Relaxed structures: P63/mmc CuAlO2(10-10) on Pm-3m KMnF3(100)

2 cells of CuAlO2(10-10) on 2 of KMnF3(100), with [1-210] along [011]; the film is strained by +4.0% and +3.6% in the plane and −1.9% along its normal. The learned potential PET-MAD placed the film on the substrate, for up to three pairs of terminations. DFT then relaxed up to 6 Å on each side of the interface, with the rest of the substrate held and the rest of the film rigid, and the same atoms of each slab alone.

The strained slab of P63/mmc CuAlO2(10-10) alone (32 Al, 32 Cu and 64 O atoms), relaxed in r2SCAN+rVV10:
128
Lattice="5.8731 0 0 0 11.7461 0 0 0 32" pbc="T T F"
O 0.001 0.418 6.825
O 2.937 0.418 6.824
O 0.001 8.398 6.823
O 2.938 8.398 6.823
Cu 0.001 10.281 6.856
Cu 2.938 10.281 6.856
Al 1.469 1.203 7.585
Al 4.405 1.203 7.585
Al 1.47 7.614 7.584
Al 4.406 7.614 7.584
O 0.001 2.443 8.26
O 2.938 2.443 8.261
O 0.001 6.374 8.26
O 2.938 6.374 8.26
Cu 0.001 4.409 8.405
Cu 2.938 4.409 8.405
O 1.469 0.465 9.252
O 4.406 0.465 9.252
O 1.47 8.353 9.25
O 4.406 8.353 9.251
Cu 1.469 10.282 9.254
Cu 4.406 10.282 9.254
Al 0.001 1.505 9.972
Al 2.938 1.505 9.972
Al 0.001 7.314 9.971
Al 2.938 7.314 9.971
O 1.47 2.491 10.763
O 4.406 2.491 10.763
Cu 1.47 4.41 10.765
Cu 4.406 4.41 10.765
O 1.47 6.328 10.763
O 4.406 6.328 10.763
O 0.001 0.494 11.589
O 2.938 0.494 11.589
O 0.002 8.327 11.587
O 2.938 8.327 11.587
Cu 0.001 10.284 11.582
Cu 2.938 10.284 11.582
Al 1.47 1.475 12.389
Al 4.406 1.475 12.389
Al 1.47 7.348 12.386
Al 4.406 7.348 12.386
O 0.003 2.478 13.192
O 2.939 2.478 13.192
Cu 0.001 4.411 13.197
Cu 2.938 4.411 13.197
O 0 6.344 13.193
O 2.937 6.344 13.193
O 1.469 0.471 13.993
O 4.406 0.471 13.993
O 1.47 8.351 13.99
O 4.407 8.351 13.99
Cu 1.469 10.284 13.989
Cu 4.405 10.284 13.989
Al 0.001 1.475 14.797
Al 2.938 1.475 14.797
Al 0.002 7.348 14.794
Al 2.938 7.348 14.794
O 1.471 2.478 15.6
O 4.408 2.478 15.6
Cu 1.469 4.411 15.605
Cu 4.406 4.411 15.605
O 1.469 6.344 15.601
O 4.405 6.344 15.601
O 0.001 0.471 16.401
O 2.938 0.471 16.401
O 0.002 8.351 16.398
O 2.938 8.351 16.398
Cu 0.001 10.284 16.398
Cu 2.937 10.284 16.398
Al 1.47 1.475 17.205
Al 4.406 1.475 17.205
Al 1.47 7.348 17.203
Al 4.406 7.348 17.203
O 0.003 2.478 18.009
O 2.939 2.478 18.009
Cu 0.001 4.411 18.013
Cu 2.938 4.411 18.013
O 0 6.344 18.009
O 2.937 6.344 18.009
O 1.469 0.471 18.809
O 4.406 0.471 18.809
O 1.47 8.351 18.806
O 4.407 8.351 18.806
Cu 1.469 10.284 18.806
Cu 4.405 10.284 18.806
Al 0.001 1.475 19.613
Al 2.938 1.475 19.613
Al 0.002 7.348 19.611
Al 2.938 7.348 19.611
O 1.471 2.456 20.412
O 4.407 2.456 20.412
Cu 1.47 4.411 20.418
Cu 4.406 4.411 20.418
O 1.469 6.365 20.411
O 4.406 6.365 20.411
O 0.001 0.456 21.239
O 2.937 0.456 21.239
O 0.001 8.365 21.238
O 2.937 8.365 21.238
Cu 0.002 10.284 21.244
Cu 2.938 10.284 21.244
Al 1.468 1.446 22.031
Al 4.405 1.446 22.031
Al 1.468 7.376 22.03
Al 4.404 7.376 22.03
Cu 0 4.41 22.748
Cu 2.937 4.41 22.748
O 0.001 2.482 22.754
O 2.938 2.482 22.754
O -0.001 6.337 22.753
O 2.936 6.337 22.753
Cu 1.468 10.282 23.622
Cu 4.405 10.282 23.622
O 1.469 0.5 23.749
O 4.406 0.5 23.749
O 1.468 8.318 23.749
O 4.405 8.318 23.749
Al 0.001 1.735 24.428
Al 2.938 1.735 24.428
Al 2.935 7.081 24.428
Al 5.872 7.081 24.428
O 1.47 2.525 25.186
O 4.406 2.525 25.186
Cu 1.468 4.407 25.176
Cu 4.405 4.407 25.176
O 1.466 6.289 25.184
O 4.403 6.289 25.184

The interface (32 Al, 32 Cu, 60 F, 20 K, 20 Mn and 64 O atoms), relaxed in r2SCAN+rVV10:
228
Lattice="5.8731 0 0 0 11.7461 0 0 0 51.84" pbc="T T F"
Mn 5.871 0.001 6.63
F 1.468 1.473 6.579
F 4.406 1.469 6.577
Mn 2.934 2.937 6.63
F 1.464 4.411 6.578
F 4.401 4.406 6.578
Mn 5.871 5.874 6.63
F 1.468 7.346 6.579
F 4.406 7.342 6.577
Mn 2.934 8.81 6.63
F 1.464 10.284 6.578
F 4.401 10.279 6.578
K 2.941 0.003 8.518
K 0 2.944 8.52
K 2.941 5.876 8.518
K 0 8.817 8.52
F 5.87 0 8.589
F 2.935 2.936 8.589
F 5.87 5.873 8.589
F 2.935 8.809 8.589
Mn 5.872 -0.001 10.563
F 1.467 1.47 10.559
F 4.403 1.468 10.56
Mn 2.934 2.935 10.563
F 1.468 4.409 10.559
F 4.407 4.403 10.56
Mn 5.872 5.872 10.563
F 1.467 7.343 10.559
F 4.403 7.341 10.56
Mn 2.934 8.808 10.563
F 1.468 10.281 10.559
F 4.407 10.276 10.56
F 0 0 12.531
K 2.937 0 12.531
K 0 2.937 12.531
F 2.937 2.937 12.531
F 0 5.873 12.531
K 2.937 5.873 12.531
K 0 8.81 12.531
F 2.937 8.81 12.531
Mn 0 0 14.607
F 1.468 1.468 14.607
F 4.405 1.468 14.607
Mn 2.937 2.937 14.607
F 1.468 4.405 14.607
F 4.405 4.405 14.607
Mn 0 5.873 14.607
F 1.468 7.341 14.607
F 4.405 7.341 14.607
Mn 2.937 8.81 14.607
F 1.468 10.278 14.607
F 4.405 10.278 14.607
F 0 0 16.684
K 2.937 0 16.684
K 0 2.937 16.684
F 2.937 2.937 16.684
F 0 5.873 16.684
K 2.937 5.873 16.684
K 0 8.81 16.684
F 2.937 8.81 16.684
Mn 0 0 18.76
F 1.468 1.468 18.76
F 4.405 1.468 18.76
Mn 2.937 2.937 18.76
F 1.468 4.405 18.76
F 4.405 4.405 18.76
Mn 0 5.873 18.76
F 1.468 7.341 18.76
F 4.405 7.341 18.76
Mn 2.937 8.81 18.76
F 1.468 10.278 18.76
F 4.405 10.278 18.76
K 0.002 2.934 20.807
F 2.941 2.931 20.831
K 2.938 5.907 20.812
F 5.871 5.889 20.82
K 0 8.806 20.833
K 2.938 11.707 20.811
F 5.872 11.732 20.819
F 2.939 8.803 20.863
F 1.428 4.439 22.846
F 1.426 1.419 22.852
F 4.45 1.423 22.858
Mn 2.941 2.93 22.874
F 4.456 4.437 22.854
Mn 0.002 5.901 22.876
F 1.452 7.307 22.863
F 4.42 7.305 22.866
F 1.453 10.299 22.852
F 4.426 10.303 22.856
Mn 0.002 11.707 22.875
Mn 2.937 8.804 22.98
K 2.931 0.058 24.785
K 0.011 2.924 24.774
F 2.932 2.937 24.807
K 2.932 5.79 24.784
F 2.946 8.822 24.95
K 5.862 8.808 24.995
F 0.035 11.064 25.847
F 0.034 6.554 25.85
O 1.565 1.082 26.933
O 4.365 1.081 26.927
O 1.565 4.791 26.936
O 4.364 4.792 26.93
Cu 1.646 2.937 27.168
Cu 4.28 2.937 27.171
Al 0.029 0.139 27.494
Al 0.028 5.733 27.496
Al 2.966 0.249 27.785
Al 2.965 5.625 27.787
O 1.535 6.858 28.353
O 4.397 6.857 28.352
O 1.535 10.761 28.352
O 4.397 10.761 28.351
Cu 1.565 8.809 28.484
Cu 4.367 8.809 28.485
O 0.028 0.971 29.252
Cu 0.029 2.937 29.284
O 0.029 4.902 29.254
O 2.966 1.017 29.401
Cu 2.965 2.937 29.445
O 2.966 4.857 29.402
Al 1.473 5.904 30.053
Al 4.458 5.903 30.053
Al 1.473 11.717 30.051
Al 4.459 11.716 30.051
O 0.029 6.894 30.847
Cu 0.029 8.81 30.849
O 0.029 10.726 30.846
O 2.966 6.893 30.857
Cu 2.966 8.81 30.868
O 2.966 10.728 30.855
O 1.484 0.984 31.671
O 4.448 0.984 31.671
Cu 1.467 2.937 31.67
Cu 4.464 2.937 31.67
O 1.483 4.89 31.672
O 4.448 4.89 31.673
Al 0.029 0.001 32.468
Al 2.966 0.001 32.468
Al 0.029 5.874 32.47
Al 2.966 5.874 32.47
O 1.499 6.878 33.274
O 4.436 6.878 33.274
Cu 1.497 8.811 33.278
Cu 4.434 8.811 33.278
O 1.497 10.743 33.274
O 4.433 10.743 33.274
O 0.03 1.005 34.072
O 2.966 1.005 34.072
Cu 0.029 2.938 34.071
Cu 2.965 2.938 34.071
O 0.029 4.87 34.075
O 2.965 4.87 34.075
Al 1.498 0.001 34.876
Al 4.434 0.001 34.876
Al 1.498 5.874 34.878
Al 4.434 5.874 34.878
O 0.031 6.878 35.682
O 2.967 6.878 35.682
Cu 0.029 8.811 35.686
Cu 2.965 8.811 35.686
O 0.028 10.743 35.682
O 2.965 10.743 35.682
O 1.498 1.005 36.48
O 4.434 1.005 36.48
Cu 1.497 2.938 36.479
Cu 4.433 2.938 36.479
O 1.497 4.87 36.483
O 4.434 4.87 36.483
Al 0.029 0.001 37.284
Al 2.966 0.001 37.284
Al 0.029 5.874 37.286
Al 2.966 5.874 37.286
O 1.499 6.878 38.09
O 4.436 6.878 38.09
Cu 1.497 8.811 38.094
Cu 4.434 8.811 38.094
O 1.497 10.743 38.09
O 4.433 10.743 38.09
O 0.03 1.005 38.888
O 2.966 1.005 38.888
Cu 0.029 2.938 38.887
Cu 2.965 2.938 38.887
O 0.029 4.87 38.891
O 2.965 4.87 38.891
Al 1.498 0.001 39.692
Al 4.434 0.001 39.692
Al 1.498 5.874 39.695
Al 4.434 5.874 39.695
O 0.03 6.856 40.493
O 2.967 6.856 40.493
Cu 0.029 8.811 40.499
Cu 2.966 8.811 40.499
O 0.029 10.765 40.492
O 2.965 10.765 40.492
O 1.497 1.018 41.319
O 4.433 1.018 41.319
Cu 1.498 2.937 41.325
Cu 4.434 2.937 41.325
O 1.497 4.855 41.32
O 4.433 4.855 41.32
Al 0.027 0.029 42.111
Al 2.964 0.029 42.111
Al 0.028 5.845 42.113
Al 2.965 5.845 42.113
O 1.497 6.882 42.836
O 4.434 6.882 42.836
Cu 1.496 8.809 42.829
Cu 4.433 8.809 42.829
O 1.496 10.736 42.834
O 4.432 10.736 42.834
Cu 0.028 2.935 43.703
Cu 2.964 2.935 43.703
O 0.028 0.971 43.831
O 2.964 0.971 43.831
O 0.029 4.899 43.831
O 2.965 4.899 43.831
Al 1.497 6.135 44.51
Al 4.434 6.135 44.51
Al 1.495 11.48 44.509
Al 4.432 11.48 44.509
O 0.029 6.925 45.267
O 2.966 6.925 45.267
Cu 0.028 8.806 45.257
Cu 2.964 8.806 45.257
O 0.026 10.689 45.265
O 2.963 10.689 45.265
